Relaxed surfaces of CsAs2Rh6Al4 (P4/mmm)

Miller indices refer to the conventional cell with roughly a = 4.2 Å, c = 13.2 Å. A slab's termination, or an adsorbate's site, needn't be the most stable one. Unless it was free, the lattice is the bulk crystal's, which may come from another functional.

A (001) slab with Cs beyond the crystal's formula (4 Al, 2 As, 2 Cs and 6 Rh atoms), relaxed in r2SCAN:
14
Lattice="4.1063 0 0 0 4.1063 0 0 0 29.86" pbc="T T F"
Cs 0 0 8.563
As 2.053 2.053 10.444
Rh 2.053 0 11.866
Rh 0 2.053 11.866
Al 0 0 13.326
Al 2.053 2.053 13.421
Rh 2.053 0 14.93
Rh 0 2.053 14.93
Al 2.053 2.053 16.439
Al 0 0 16.534
Rh 2.053 0 17.994
Rh 0 2.053 17.994
As 2.053 2.053 19.416
Cs 0 0 21.297

A (001) slab (8 Al, 4 As, 2 Cs and 12 Rh atoms), relaxed in r2SCAN:
26
Lattice="5.8072 0 0 0 5.8072 0 0 0 29.86" pbc="T T F"
Cs 0 0 8.482
As 2.904 0 10.447
As 0 2.904 10.447
Rh 1.451 1.451 11.84
Rh 4.356 1.451 11.84
Rh 1.451 4.356 11.84
Rh 4.356 4.356 11.84
Al 0 0 13.314
Al 2.904 2.904 13.316
Al 2.904 0 13.422
Al 0 2.904 13.422
Rh 1.452 1.452 14.93
Rh 4.355 1.452 14.93
Rh 1.452 4.355 14.93
Rh 4.355 4.355 14.93
Al 2.904 0 16.438
Al 0 2.904 16.438
Al 0 0 16.544
Al 2.904 2.904 16.546
Rh 1.452 1.452 18.02
Rh 4.355 1.452 18.02
Rh 1.452 4.355 18.02
Rh 4.355 4.355 18.02
As 2.904 0 19.413
As 0 2.904 19.413
Cs 2.904 2.904 21.378
